Relaxed structures from a DFT study of Os on Al's site at the coherent twin boundary on (111) in Al (Fm-3m)

They can include metastable forms, forms that only their symmetry keeps from distorting, and reference structures, such as a clean host or a free molecule. Many lattices were held, and may come from another functional. Learned potentials proposed many of the starting structures, and made any amorphous part.

A periodic cell with the fault and a point defect at one site (191 Al and 1 Os atoms), relaxed in r2SCAN:
192
Lattice="8.4618 -4.8854 0 0 9.7708 0 0 0 36.9409" pbc="T T T"
Al 5.641 -3.257 2.276
Al 1.408 -0.81 2.287
Al 4.233 -0.81 2.287
Al 7.052 -0.815 2.283
Al 0.002 1.625 2.287
Al 2.821 1.628 2.308
Al 5.639 1.625 2.287
Al 1.415 4.071 2.287
Al 4.226 4.071 2.287
Al 7.051 4.071 2.283
Al 0 6.514 2.276
Al 2.821 6.515 2.283
Al 2.821 -1.621 4.588
Al 5.645 -1.632 4.59
Al 1.414 0.817 4.633
Al 4.227 0.817 4.633
Al 7.057 0.813 4.59
Al 0.007 3.253 4.588
Al 2.821 3.252 4.633
Al 5.634 3.253 4.588
Al 8.458 3.253 4.59
Al 1.409 5.705 4.59
Al 4.232 5.705 4.59
Al 7.046 5.698 4.59
Al 7.091 -2.465 6.903
Al 4.231 -2.398 6.903
Al 5.689 -0.027 6.872
Al 7.012 2.421 6.903
Al 0.039 4.863 6.903
Al 2.821 4.94 6.872
Al 5.602 4.863 6.903
Al 8.414 4.858 6.872
Al 1.411 7.373 6.903
Al 2.821 0.041 6.959
Al 1.446 2.422 6.959
Al 4.196 2.422 6.959
Al 5.641 -3.257 9.192
Al 7.062 -0.821 9.192
Al 1.421 -0.738 9.192
Al 4.221 -0.738 9.192
Al 0.072 1.599 9.192
Os 2.821 1.628 9.192
Al 5.57 1.599 9.192
Al 1.472 4.024 9.192
Al 4.17 4.024 9.192
Al 7.041 4.065 9.192
Al 0 6.514 9.192
Al 2.821 6.527 9.192
Al 2.821 0.041 11.425
Al 1.446 2.422 11.425
Al 4.196 2.422 11.425
Al 7.091 -2.465 11.48
Al 4.231 -2.398 11.48
Al 5.689 -0.027 11.511
Al 7.012 2.421 11.48
Al 0.039 4.863 11.48
Al 2.821 4.94 11.511
Al 5.602 4.863 11.48
Al 8.414 4.858 11.511
Al 1.411 7.373 11.48
Al 2.821 -1.621 13.795
Al 5.645 -1.632 13.793
Al 1.414 0.817 13.75
Al 4.227 0.817 13.75
Al 7.057 0.813 13.793
Al 0.007 3.253 13.795
Al 2.821 3.252 13.75
Al 5.634 3.253 13.795
Al 8.458 3.253 13.793
Al 1.409 5.705 13.793
Al 4.232 5.705 13.793
Al 7.046 5.698 13.793
Al 5.641 -3.257 16.107
Al 1.408 -0.81 16.097
Al 4.233 -0.81 16.097
Al 7.052 -0.815 16.1
Al 0.002 1.625 16.097
Al 2.821 1.628 16.075
Al 5.639 1.625 16.097
Al 1.415 4.071 16.097
Al 4.226 4.071 16.097
Al 7.051 4.071 16.1
Al 0 6.514 16.107
Al 2.821 6.515 16.1
Al 4.23 -2.443 18.408
Al 7.052 -2.442 18.408
Al 2.821 0 18.408
Al 5.643 -0.001 18.41
Al 1.41 2.443 18.408
Al 4.231 2.443 18.408
Al 7.051 2.443 18.408
Al 0 4.885 18.408
Al 2.821 4.887 18.41
Al 5.642 4.885 18.408
Al 8.46 4.884 18.41
Al 1.411 7.328 18.408
Al 7.052 -4.071 20.716
Al 2.821 -1.627 20.716
Al 5.641 -1.628 20.716
Al 1.409 0.814 20.717
Al 4.232 0.814 20.717
Al 7.051 0.814 20.716
Al 0.001 3.256 20.716
Al 2.821 3.258 20.717
Al 5.64 3.256 20.716
Al 1.41 5.699 20.716
Al 4.231 5.699 20.716
Al 0 8.143 20.716
Al 5.641 -3.257 23.028
Al 1.41 -0.815 23.029
Al 4.231 -0.815 23.029
Al 7.051 -0.814 23.028
Al -0.001 1.629 23.029
Al 2.821 1.628 23.029
Al 5.642 1.629 23.029
Al 1.41 4.072 23.029
Al 4.231 4.072 23.029
Al 7.052 4.071 23.028
Al 0 6.514 23.028
Al 2.821 6.514 23.028
Al 4.231 -2.443 25.335
Al 7.051 -2.443 25.335
Al 0 0 25.336
Al 2.821 -0.001 25.337
Al 5.641 0 25.336
Al 1.409 2.443 25.337
Al 4.232 2.443 25.337
Al 7.051 2.443 25.335
Al 0 4.886 25.335
Al 2.821 4.886 25.336
Al 5.641 4.886 25.335
Al 1.41 7.328 25.335
Al 7.051 -4.071 27.662
Al 5.641 -1.629 27.662
Al 8.458 -1.627 27.662
Al 1.409 0.814 27.662
Al 4.232 0.814 27.662
Al 7.052 0.814 27.662
Al 2.821 3.258 27.662
Al 5.645 3.259 27.662
Al 1.41 5.7 27.662
Al 4.231 5.7 27.662
Al 0 8.142 27.662
Al 2.821 8.138 27.662
Al 4.231 -2.443 29.99
Al 7.051 -2.443 29.99
Al 0 0 29.989
Al 2.821 -0.001 29.987
Al 5.641 0 29.989
Al 1.409 2.443 29.987
Al 4.232 2.443 29.987
Al 7.051 2.443 29.99
Al 0 4.886 29.99
Al 2.821 4.886 29.989
Al 5.641 4.886 29.99
Al 1.41 7.328 29.99
Al 5.641 -3.257 32.296
Al 1.41 -0.815 32.296
Al 4.231 -0.815 32.296
Al 7.051 -0.814 32.296
Al -0.001 1.629 32.296
Al 2.821 1.628 32.296
Al 5.642 1.629 32.296
Al 1.41 4.072 32.296
Al 4.231 4.072 32.296
Al 7.052 4.071 32.296
Al 0 6.514 32.296
Al 2.821 6.514 32.296
Al 7.052 -4.071 34.609
Al 2.821 -1.627 34.608
Al 5.641 -1.628 34.609
Al 1.409 0.814 34.608
Al 4.232 0.814 34.608
Al 7.051 0.814 34.609
Al 0.001 3.256 34.608
Al 2.821 3.258 34.608
Al 5.64 3.256 34.608
Al 1.41 5.699 34.609
Al 4.231 5.699 34.609
Al 0 8.143 34.609
Al 4.23 -2.443 36.916
Al 7.052 -2.442 36.916
Al 2.821 0 36.916
Al 5.643 -0.001 36.914
Al 1.41 2.443 36.916
Al 4.231 2.443 36.916
Al 7.051 2.443 36.916
Al 0 4.885 36.916
Al 2.821 4.887 36.914
Al 5.642 4.885 36.916
Al 8.46 4.884 36.914
Al 1.411 7.328 36.916

A periodic cell with the fault and a point defect at one site (191 Al and 1 Os atoms), relaxed in r2SCAN:
192
Lattice="8.4618 -4.8854 0 0 9.7708 0 0 0 36.9409" pbc="T T T"
Al 0 0 0.005
Al 5.651 -3.263 2.282
Al 1.407 -0.812 2.327
Al 4.237 -0.818 2.284
Al 7.052 -0.807 2.284
Al 0 1.625 2.327
Al 2.811 1.623 2.282
Al 5.635 1.625 2.284
Al 1.41 4.079 2.284
Al 4.225 4.067 2.284
Al 7.055 4.073 2.327
Al 0 6.525 2.282
Al 2.827 6.51 2.284
Al 7.092 -4.094 4.643
Al 2.862 -1.652 4.58
Al 5.678 -1.651 4.6
Al 1.37 0.791 4.643
Al 4.193 0.794 4.6
Al 7.053 0.857 4.6
Al 2.784 3.234 4.6
Al 5.6 3.233 4.58
Al 0 3.305 4.58
Al 1.409 5.743 4.6
Al 4.269 5.68 4.6
Al 0 8.189 4.643
Al 7.093 -2.51 6.874
Al 4.235 -2.445 6.87
Os 0 0 6.864
Al 2.742 -0.002 6.874
Al 5.641 0 6.873
Al 1.369 2.375 6.874
Al 4.227 2.44 6.87
Al 7.089 2.512 6.874
Al 0 4.89 6.87
Al 2.821 4.885 6.873
Al 5.72 4.883 6.874
Al 1.373 7.397 6.874
Al 1.373 -0.792 9.133
Al 0 1.585 9.133
Al 7.089 4.093 9.133
Al 5.596 -3.231 9.187
Al 7.05 -0.852 9.157
Al 4.199 -0.795 9.157
Al 5.674 1.646 9.157
Al 2.865 1.654 9.187
Al 1.411 4.034 9.157
Al 4.263 4.091 9.157
Al 0 6.462 9.187
Al 2.788 6.532 9.157
Al 4.222 -2.437 11.485
Al 7.052 -2.448 11.488
Al 0 0 11.456
Al 2.816 0.002 11.488
Al 5.641 0 11.474
Al 1.41 2.437 11.488
Al 4.24 2.448 11.485
Al 7.056 2.446 11.488
Al 0 4.875 11.485
Al 2.821 4.885 11.474
Al 5.646 4.888 11.488
Al 1.406 7.331 11.488
Al 7.052 -4.071 13.788
Al 2.821 -1.629 13.796
Al 5.642 -1.627 13.788
Al 1.41 0.814 13.788
Al 4.232 0.813 13.788
Al 7.05 0.814 13.788
Al 0 3.258 13.796
Al 2.82 3.258 13.788
Al 5.641 3.257 13.796
Al 1.412 5.7 13.788
Al 4.23 5.698 13.788
Al 0 8.143 13.788
Al 5.644 -3.259 16.102
Al 1.411 -0.815 16.102
Al 4.231 -0.816 16.103
Al 7.053 -0.813 16.103
Al 0 1.629 16.102
Al 2.818 1.627 16.102
Al 5.64 1.629 16.103
Al 1.409 4.072 16.103
Al 4.231 4.07 16.103
Al 7.051 4.071 16.102
Al 0 6.517 16.102
Al 2.822 6.515 16.103
Al 4.231 -2.443 18.412
Al 7.051 -2.44 18.408
Al 0 0 18.411
Al 2.823 -0.001 18.408
Al 5.641 0 18.413
Al 1.411 2.446 18.408
Al 4.23 2.442 18.412
Al 7.049 2.441 18.408
Al 0 4.886 18.412
Al 2.821 4.885 18.413
Al 5.638 4.885 18.408
Al 1.412 7.326 18.408
Al 7.05 -4.071 20.718
Al 2.819 -1.628 20.718
Al 5.641 -1.629 20.719
Al 1.411 0.815 20.718
Al 4.23 0.814 20.719
Al 7.052 0.815 20.719
Al 0 3.256 20.718
Al 2.821 3.256 20.719
Al 5.642 3.258 20.718
Al 1.41 5.7 20.719
Al 4.231 5.7 20.719
Al 0 8.141 20.718
Al 5.641 -3.257 23.033
Al 1.41 -0.814 23.032
Al 4.23 -0.814 23.03
Al 7.052 -0.815 23.03
Al 0 1.628 23.032
Al 2.821 1.629 23.033
Al 5.641 1.629 23.03
Al 1.41 4.071 23.03
Al 4.232 4.071 23.03
Al 7.052 4.071 23.032
Al 0 6.514 23.033
Al 2.82 6.515 23.03
Al 4.23 -2.442 25.338
Al 7.051 -2.442 25.338
Al 0 0 25.337
Al 2.822 0 25.338
Al 5.641 0 25.337
Al 1.411 2.443 25.338
Al 4.231 2.443 25.338
Al 7.051 2.442 25.338
Al 0 4.885 25.338
Al 2.821 4.885 25.337
Al 5.64 4.886 25.338
Al 1.411 7.327 25.338
Al 7.05 -4.07 27.663
Al 2.822 -1.629 27.665
Al 5.641 -1.628 27.666
Al 1.412 0.815 27.663
Al 4.231 0.814 27.666
Al 7.051 0.814 27.666
Al 0 3.258 27.665
Al 2.821 3.257 27.666
Al 5.64 3.256 27.665
Al 1.41 5.699 27.666
Al 4.231 5.7 27.666
Al 0 8.141 27.663
Al 4.231 -2.443 29.996
Al 7.051 -2.443 29.995
Al 0 0 29.994
Al 2.821 0 29.995
Al 5.641 0 29.996
Al 1.411 2.443 29.995
Al 4.231 2.443 29.996
Al 7.052 2.442 29.995
Al 0 4.885 29.996
Al 2.821 4.885 29.996
Al 5.641 4.886 29.995
Al 1.41 7.328 29.995
Al 5.642 -3.257 32.302
Al 1.411 -0.815 32.301
Al 4.231 -0.814 32.302
Al 7.052 -0.815 32.302
Al 0 1.629 32.301
Al 2.82 1.628 32.302
Al 5.641 1.629 32.302
Al 1.41 4.071 32.302
Al 4.231 4.071 32.302
Al 7.051 4.071 32.301
Al 0 6.514 32.302
Al 2.82 6.514 32.302
Al 7.052 -4.071 34.614
Al 2.822 -1.629 34.613
Al 5.641 -1.629 34.614
Al 1.41 0.814 34.614
Al 4.231 0.815 34.614
Al 7.052 0.814 34.614
Al 0 3.258 34.613
Al 2.821 3.257 34.614
Al 5.64 3.256 34.613
Al 1.41 5.7 34.614
Al 4.231 5.7 34.614
Al 0 8.143 34.614
Al 4.232 -2.443 36.919
Al 7.055 -2.442 36.923
Al 2.819 -0.004 36.923
Al 5.641 0 36.912
Al 1.406 2.443 36.923
Al 4.23 2.442 36.919
Al 7.049 2.446 36.923
Al 0 4.887 36.919
Al 2.821 4.885 36.912
Al 5.643 4.882 36.923
Al 1.413 7.331 36.923

A periodic cell with the fault and a point defect at one site (191 Al and 1 Os atoms), relaxed in r2SCAN:
192
Lattice="8.4618 -4.8854 0 0 9.7708 0 0 0 36.9409" pbc="T T T"
Al 0.001 0.001 0.021
Al 2.82 0.001 0.021
Al 1.41 2.442 0.021
Al 5.68 -3.278 2.29
Al 1.41 -0.77 2.333
Al 4.277 -0.841 2.269
Al 7.089 -0.837 2.29
Al 0.038 1.606 2.333
Al 2.782 1.606 2.333
Al 5.603 1.607 2.29
Al 4.193 4.049 2.29
Al 7.005 4.045 2.269
Al 1.41 4.124 2.269
Al 0.001 6.558 2.29
Al 2.82 6.558 2.29
Os 1.41 0.814 4.549
Al 7.129 -4.071 4.57
Al 2.781 -1.562 4.57
Al 5.64 -1.628 4.572
Al 4.154 0.815 4.57
Al 7.051 0.814 4.571
Al 0.038 3.19 4.57
Al 2.782 3.19 4.57
Al 5.643 3.258 4.572
Al 1.41 5.698 4.572
Al 4.231 5.7 4.571
Al 0.039 8.209 4.57
Al 4.193 -2.419 6.846
Al 0.04 0.023 6.795
Al 2.78 0.023 6.795
Al 5.602 0.021 6.846
Al 1.41 2.396 6.795
Al 7.089 2.466 6.846
Al 0.001 4.841 6.846
Al 2.819 4.841 6.846
Al 5.68 4.907 6.846
Al 7.008 -2.418 6.866
Al 4.274 2.468 6.866
Al 1.41 7.278 6.866
Al 1.41 -0.812 9.129
Al 0.002 1.627 9.129
Al 2.819 1.627 9.129
Al 4.224 -0.81 9.175
Al 7.05 -0.81 9.174
Al 5.646 1.628 9.174
Al 8.459 1.625 9.174
Al 1.41 4.064 9.175
Al 4.232 4.076 9.174
Al 7.058 4.075 9.175
Al 2.824 6.51 9.174
Al 5.637 6.513 9.174
Al 4.231 -2.441 11.495
Al 7.055 -2.445 11.496
Al 0.004 0.002 11.483
Al 2.817 0.002 11.483
Al 5.64 0 11.495
Al 1.41 2.438 11.483
Al 4.227 2.441 11.496
Al 7.052 2.444 11.495
Al 0.001 4.885 11.495
Al 2.82 4.885 11.495
Al 5.642 4.885 11.495
Al 1.41 7.332 11.496
Al 2.823 -1.628 13.794
Al 5.643 -1.63 13.796
Al 1.41 0.814 13.799
Al 4.231 0.812 13.794
Al 7.051 0.814 13.8
Al 0.002 3.259 13.794
Al 2.819 3.259 13.794
Al 5.639 3.256 13.796
Al 8.459 3.258 13.794
Al 1.41 5.702 13.796
Al 4.231 5.7 13.8
Al 7.051 5.697 13.794
Al 5.642 -3.257 16.109
Al 1.41 -0.815 16.108
Al 4.232 -0.815 16.108
Al 7.052 -0.815 16.109
Al -0.001 1.629 16.108
Al 2.821 1.629 16.108
Al 5.641 1.628 16.109
Al 1.41 4.073 16.108
Al 4.23 4.071 16.109
Al 7.05 4.071 16.108
Al 0 6.514 16.109
Al 2.821 6.514 16.109
Al 4.231 -2.442 18.416
Al 7.052 -2.443 18.417
Al 0 0 18.415
Al 2.821 0 18.415
Al 5.641 0 18.416
Al 1.41 2.443 18.415
Al 4.23 2.442 18.417
Al 7.051 2.443 18.416
Al 0.001 4.885 18.416
Al 2.82 4.885 18.416
Al 5.642 4.885 18.416
Al 1.41 7.329 18.417
Al 7.052 -4.07 20.726
Al 2.82 -1.629 20.726
Al 5.641 -1.628 20.725
Al 1.41 0.814 20.724
Al 4.231 0.815 20.726
Al 7.051 0.814 20.724
Al -0.001 3.256 20.726
Al 2.821 3.256 20.726
Al 5.642 3.257 20.725
Al 1.41 5.699 20.725
Al 4.231 5.7 20.724
Al 0.001 8.142 20.726
Al 5.642 -3.257 23.036
Al 1.41 -0.814 23.037
Al 4.232 -0.815 23.036
Al 7.052 -0.815 23.036
Al 0.001 1.628 23.037
Al 2.82 1.628 23.037
Al 5.641 1.628 23.036
Al 1.41 4.073 23.036
Al 4.231 4.071 23.036
Al 7.05 4.071 23.036
Al 0 6.514 23.036
Al 2.82 6.514 23.036
Al 4.231 -2.443 25.343
Al 7.052 -2.443 25.342
Al -0.001 0 25.342
Al 2.821 0 25.342
Al 5.641 0 25.343
Al 1.41 2.444 25.342
Al 4.231 2.443 25.342
Al 7.051 2.443 25.343
Al 0 4.886 25.343
Al 2.82 4.886 25.343
Al 5.641 4.885 25.343
Al 1.41 7.328 25.342
Al 2.822 -1.629 27.671
Al 5.642 -1.629 27.67
Al 1.41 0.814 27.671
Al 4.232 0.814 27.671
Al 7.051 0.814 27.671
Al 0 3.258 27.671
Al 2.821 3.258 27.671
Al 5.641 3.257 27.67
Al 8.461 3.256 27.671
Al 1.41 5.7 27.67
Al 4.231 5.7 27.671
Al 7.051 5.699 27.671
Al 4.23 -2.443 29.999
Al 7.052 -2.443 29.998
Al -0.001 0 29.997
Al 2.821 0 29.997
Al 5.641 0.001 29.999
Al 1.41 2.443 29.997
Al 4.231 2.443 29.998
Al 7.052 2.443 29.999
Al 0 4.885 29.999
Al 2.821 4.885 29.999
Al 5.641 4.886 29.999
Al 1.41 7.328 29.998
Al 5.641 -3.257 32.304
Al 1.41 -0.814 32.306
Al 4.233 -0.815 32.303
Al 7.051 -0.814 32.304
Al 0.001 1.628 32.306
Al 2.82 1.628 32.306
Al 5.641 1.629 32.304
Al 1.41 4.073 32.303
Al 4.231 4.071 32.304
Al 7.05 4.07 32.303
Al 0 6.514 32.304
Al 2.821 6.514 32.304
Al 2.823 -1.625 34.618
Al 5.641 -1.628 34.615
Al 1.41 0.814 34.644
Al 4.229 0.81 34.618
Al 7.051 0.814 34.607
Al 0.004 3.257 34.618
Al 2.816 3.257 34.618
Al 5.641 3.257 34.615
Al 8.459 3.26 34.618
Al 1.41 5.7 34.615
Al 4.231 5.7 34.607
Al 7.053 5.696 34.618
Al 4.238 -2.447 36.917
Al 7.058 -2.447 36.913
Al 5.649 -0.004 36.917
Al 4.224 2.439 36.913
Al 7.045 2.438 36.917
Al -0.001 4.894 36.917
Al 2.821 4.894 36.917
Al 5.634 4.882 36.917
Al 1.41 7.336 36.913

A periodic cell with the fault and a point defect at one site (191 Al and 1 Os atoms), relaxed in r2SCAN:
192
Lattice="8.4618 -4.8854 0 0 9.7708 0 0 0 36.9409" pbc="T T T"
Al 2.821 0.045 0.032
Al 1.449 2.42 0.032
Al 4.192 2.42 0.032
Al 5.641 -3.257 2.262
Al 7.052 -0.815 2.263
Al 1.448 -0.748 2.264
Al 4.193 -0.748 2.264
Al 0.076 1.628 2.264
Os 2.821 1.628 2.265
Al 5.565 1.628 2.264
Al 1.449 4.006 2.264
Al 4.192 4.006 2.264
Al 7.051 4.071 2.263
Al 0 6.514 2.262
Al 2.821 6.515 2.263
Al 7.089 -4.05 4.542
Al 5.604 -1.607 4.542
Al 1.449 0.836 4.495
Al 4.192 0.836 4.495
Al 7.014 0.836 4.542
Al 2.821 3.212 4.495
Al 1.41 5.656 4.542
Al 4.231 5.656 4.542
Al 0.037 8.164 4.542
Al 8.417 -1.603 4.561
Al 5.685 3.283 4.561
Al 2.821 8.091 4.561
Al 2.821 0.001 6.804
Al 1.411 2.442 6.804
Al 4.23 2.442 6.804
Al 7.046 -2.439 6.852
Al 0.01 0.006 6.854
Al 5.632 0.006 6.854
Al 8.456 0.003 6.852
Al 7.057 2.446 6.852
Al 2.821 4.874 6.854
Al 5.647 4.888 6.852
Al 1.41 7.322 6.852
Al 4.231 7.322 6.852
Al 2.821 1.628 9.146
Al 5.641 -3.257 9.18
Al 1.412 -0.814 9.169
Al 4.229 -0.814 9.169
Al 7.052 -0.815 9.173
Al 0.001 1.63 9.169
Al 5.64 1.63 9.169
Al 1.41 4.07 9.169
Al 4.231 4.07 9.169
Al 7.051 4.071 9.173
Al 0 6.514 9.18
Al 2.821 6.515 9.173
Al 4.23 -2.442 11.496
Al 7.052 -2.442 11.496
Al -0.001 0 11.495
Al 2.821 0.001 11.496
Al 5.642 0 11.495
Al 1.411 2.442 11.496
Al 4.23 2.442 11.496
Al 7.051 2.443 11.496
Al 0 4.885 11.496
Al 2.821 4.886 11.495
Al 5.641 4.885 11.496
Al 1.411 7.329 11.496
Al 7.052 -4.072 13.801
Al 2.821 -1.627 13.801
Al 5.641 -1.628 13.801
Al 1.409 0.814 13.799
Al 4.232 0.814 13.799
Al 7.051 0.814 13.801
Al 0.001 3.256 13.801
Al 2.821 3.258 13.799
Al 5.64 3.256 13.801
Al 1.411 5.699 13.801
Al 4.23 5.699 13.801
Al 0 8.143 13.801
Al 5.641 -3.257 16.112
Al 1.411 -0.815 16.112
Al 4.231 -0.815 16.112
Al 7.052 -0.814 16.113
Al -0.001 1.629 16.112
Al 2.821 1.628 16.111
Al 5.642 1.629 16.112
Al 1.409 4.071 16.112
Al 4.232 4.071 16.112
Al 7.051 4.071 16.113
Al 0 6.514 16.112
Al 2.821 6.514 16.113
Al 4.231 -2.442 18.42
Al 7.052 -2.443 18.42
Al 0 0 18.421
Al 2.821 0 18.422
Al 5.641 0 18.421
Al 1.41 2.443 18.422
Al 4.231 2.443 18.422
Al 7.051 2.442 18.42
Al 0.001 4.885 18.42
Al 2.821 4.885 18.421
Al 5.641 4.885 18.42
Al 1.411 7.329 18.42
Al 7.052 -4.071 20.728
Al 5.641 -1.628 20.728
Al 8.46 -1.628 20.73
Al 1.411 0.815 20.729
Al 4.23 0.815 20.729
Al 7.051 0.814 20.728
Al 2.821 3.256 20.729
Al 5.643 3.258 20.73
Al 1.41 5.699 20.728
Al 4.231 5.699 20.728
Al 0 8.143 20.728
Al 2.821 8.141 20.73
Al 5.641 -3.257 23.041
Al 1.41 -0.814 23.04
Al 4.231 -0.814 23.04
Al 7.051 -0.814 23.041
Al 0 1.628 23.04
Al 2.821 1.628 23.04
Al 5.641 1.628 23.04
Al 1.41 4.071 23.04
Al 4.231 4.071 23.04
Al 7.052 4.071 23.041
Al 0 6.514 23.041
Al 2.821 6.513 23.041
Al 4.231 -2.443 25.347
Al 7.052 -2.443 25.347
Al 0 0 25.348
Al 2.821 0 25.347
Al 5.641 0 25.348
Al 1.41 2.443 25.347
Al 4.231 2.443 25.347
Al 7.051 2.443 25.347
Al 0 4.885 25.347
Al 2.821 4.885 25.348
Al 5.641 4.885 25.347
Al 1.411 7.328 25.347
Al 7.052 -4.071 27.676
Al 2.821 -1.628 27.676
Al 5.641 -1.628 27.676
Al 1.41 0.814 27.674
Al 4.231 0.814 27.674
Al 7.051 0.814 27.676
Al 0 3.257 27.676
Al 2.821 3.257 27.674
Al 5.641 3.257 27.676
Al 1.411 5.7 27.676
Al 4.231 5.7 27.676
Al 0 8.143 27.676
Al 4.231 -2.443 30.003
Al 7.052 -2.443 30.003
Al 2.821 0 30.004
Al 5.642 -0.001 30.001
Al 1.41 2.443 30.004
Al 4.231 2.443 30.004
Al 7.051 2.443 30.003
Al 0 4.885 30.003
Al 2.821 4.887 30.001
Al 5.641 4.885 30.003
Al 8.46 4.885 30.001
Al 1.41 7.328 30.003
Al 5.641 -3.257 32.299
Al 1.408 -0.812 32.31
Al 4.233 -0.812 32.31
Al 7.051 -0.814 32.306
Al 0.001 1.626 32.31
Al 2.821 1.628 32.335
Al 5.64 1.626 32.31
Al 1.413 4.072 32.31
Al 4.228 4.072 32.31
Al 7.052 4.071 32.306
Al 0 6.514 32.299
Al 2.821 6.514 32.306
Al 2.821 -1.619 34.612
Al 5.647 -1.633 34.614
Al 7.058 0.811 34.614
Al 0.008 3.252 34.612
Al 5.633 3.252 34.612
Al 8.456 3.253 34.614
Al 1.41 5.707 34.614
Al 4.232 5.707 34.614
Al 7.045 5.697 34.614
Al 1.412 0.815 34.66
Al 4.229 0.815 34.66
Al 2.821 3.255 34.66
Al 7.09 -2.464 36.927
Al 4.23 -2.399 36.927
Al 5.685 -0.026 36.906
Al 7.013 2.422 36.927
Al 0.037 4.863 36.927
Al 2.821 4.936 36.906
Al 5.604 4.863 36.927
Al 8.418 4.86 36.906
Al 1.411 7.372 36.927

A periodic cell with the fault and a point defect at one site (191 Al and 1 Os atoms), relaxed in r2SCAN:
192
Lattice="8.4618 -4.8854 0 0 9.7708 0 0 0 36.9409" pbc="T T T"
Al 7.053 -0.858 2.233
Al 1.374 -0.793 2.187
Al 4.192 -0.794 2.233
Al 0 1.586 2.187
Al 5.678 1.652 2.233
Al 1.409 4.028 2.233
Al 4.269 4.092 2.233
Al 7.088 4.092 2.187
Al 2.784 6.537 2.233
Al 5.596 -3.231 2.254
Al 2.865 1.654 2.254
Al 0 6.462 2.254
Al 7.052 -4.071 4.504
Al 5.636 -1.625 4.55
Al 1.41 0.814 4.504
Al 4.236 0.817 4.55
Al 7.051 0.808 4.55
Al 2.825 3.261 4.55
Al 1.411 5.694 4.55
Al 4.225 5.702 4.55
Al 0 8.143 4.504
Al 2.814 -1.625 4.553
Al 0 3.25 4.553
Al 5.648 3.261 4.553
Al 7.05 -2.447 6.847
Al 0 0 6.823
Al 2.818 0.003 6.847
Al 1.412 2.439 6.847
Al 7.056 2.444 6.847
Al 5.644 4.889 6.847
Al 1.406 7.329 6.847
Al 4.23 -2.442 6.851
Al 5.641 0 6.858
Al 4.232 2.443 6.851
Al 0 4.885 6.851
Al 2.821 4.885 6.858
Al 5.642 -3.257 9.176
Al 1.41 -0.814 9.173
Al 4.23 -0.815 9.175
Al 7.052 -0.815 9.175
Al 0 1.628 9.173
Al 2.82 1.628 9.176
Al 5.641 1.629 9.175
Al 1.409 4.071 9.175
Al 4.232 4.071 9.175
Al 7.052 4.071 9.173
Al 0 6.515 9.176
Al 2.821 6.515 9.175
Al 4.231 -2.443 11.502
Al 7.051 -2.441 11.498
Al 0 0 11.503
Al 2.822 0 11.498
Al 5.641 0 11.502
Al 1.411 2.444 11.498
Al 4.231 2.443 11.502
Al 7.05 2.442 11.498
Al 0 4.885 11.502
Al 2.821 4.885 11.502
Al 5.64 4.885 11.498
Al 1.411 7.327 11.498
Al 7.05 -4.07 13.806
Al 2.819 -1.628 13.807
Al 5.641 -1.629 13.806
Al 1.412 0.815 13.806
Al 4.23 0.815 13.806
Al 7.052 0.815 13.806
Al 0 3.255 13.807
Al 2.821 3.256 13.806
Al 5.643 3.258 13.807
Al 1.41 5.7 13.806
Al 4.232 5.7 13.806
Al 0 8.14 13.806
Al 5.641 -3.257 16.119
Al 1.41 -0.814 16.119
Al 4.23 -0.814 16.118
Al 7.052 -0.815 16.118
Al 0 1.628 16.119
Al 2.821 1.629 16.119
Al 5.641 1.629 16.118
Al 1.41 4.071 16.118
Al 4.231 4.071 16.118
Al 7.052 4.072 16.119
Al 0 6.513 16.119
Al 2.82 6.514 16.118
Al 4.231 -2.443 18.427
Al 7.052 -2.443 18.427
Al 0 0 18.427
Al 2.82 0 18.427
Al 5.641 0 18.427
Al 1.41 2.442 18.427
Al 4.231 2.443 18.427
Al 7.052 2.443 18.427
Al 0 4.885 18.427
Al 2.821 4.885 18.427
Al 5.642 4.885 18.427
Al 1.41 7.329 18.427
Al 7.052 -4.072 20.735
Al 2.821 -1.629 20.734
Al 5.641 -1.629 20.736
Al 1.41 0.814 20.735
Al 4.23 0.814 20.736
Al 7.052 0.815 20.736
Al 0 3.258 20.734
Al 2.82 3.257 20.736
Al 5.641 3.257 20.734
Al 1.41 5.7 20.736
Al 4.231 5.7 20.736
Al 0 8.143 20.735
Al 5.643 -3.258 23.047
Al 1.412 -0.815 23.047
Al 4.23 -0.815 23.048
Al 7.052 -0.815 23.048
Al 0 1.63 23.047
Al 2.819 1.628 23.047
Al 5.641 1.629 23.048
Al 1.41 4.071 23.048
Al 4.232 4.071 23.048
Al 7.05 4.07 23.047
Al 0 6.515 23.047
Al 2.821 6.515 23.048
Al 4.231 -2.443 25.352
Al 7.05 -2.442 25.355
Al 0 0 25.35
Al 2.822 0 25.355
Al 5.641 0 25.352
Al 1.411 2.444 25.355
Al 4.231 2.443 25.352
Al 7.051 2.441 25.355
Al 0 4.886 25.352
Al 2.821 4.885 25.352
Al 5.64 4.886 25.355
Al 1.411 7.327 25.355
Al 7.052 -4.071 27.681
Al 2.82 -1.628 27.678
Al 5.641 -1.629 27.679
Al 1.41 0.814 27.681
Al 4.23 0.815 27.679
Al 7.052 0.815 27.679
Al 0 3.256 27.678
Al 2.821 3.256 27.679
Al 5.642 3.257 27.678
Al 1.409 5.7 27.679
Al 4.232 5.7 27.679
Al 0 8.143 27.681
Al 4.232 -2.443 30.003
Al 7.056 -2.444 30.007
Al 0 0 30.031
Al 2.818 -0.003 30.007
Al 5.641 0 29.996
Al 1.406 2.442 30.007
Al 4.23 2.442 30.003
Al 7.05 2.447 30.007
Al 0 4.886 30.003
Al 2.821 4.885 29.996
Al 5.644 4.882 30.007
Al 1.412 7.332 30.007
Al 5.648 -3.261 32.301
Al 4.236 -0.817 32.304
Al 7.051 -0.808 32.304
Al 2.814 1.625 32.301
Al 5.636 1.625 32.304
Al 1.411 4.077 32.304
Al 4.225 4.069 32.304
Al 0 6.521 32.301
Al 2.825 6.51 32.304
Al 1.41 -0.814 32.35
Al 0 1.628 32.35
Al 7.052 4.071 32.35
Al 2.865 -1.654 34.599
Al 5.678 -1.652 34.621
Al 4.192 0.794 34.621
Al 7.053 0.858 34.621
Al 2.784 3.234 34.621
Al 5.596 3.231 34.599
Al 0 3.309 34.599
Al 1.409 5.743 34.621
Al 4.269 5.679 34.621
Al 7.088 -4.092 34.667
Al 1.374 0.793 34.667
Al 0 8.185 34.667
Al 7.089 -2.507 36.897
Al 4.231 -2.443 36.897
Os 0 0 36.897
Al 2.746 0 36.897
Al 5.641 0 36.897
Al 1.373 2.378 36.897
Al 4.231 2.443 36.897
Al 7.089 2.507 36.897
Al 0 4.885 36.897
Al 2.821 4.885 36.897
Al 5.716 4.885 36.897
Al 1.373 7.393 36.897
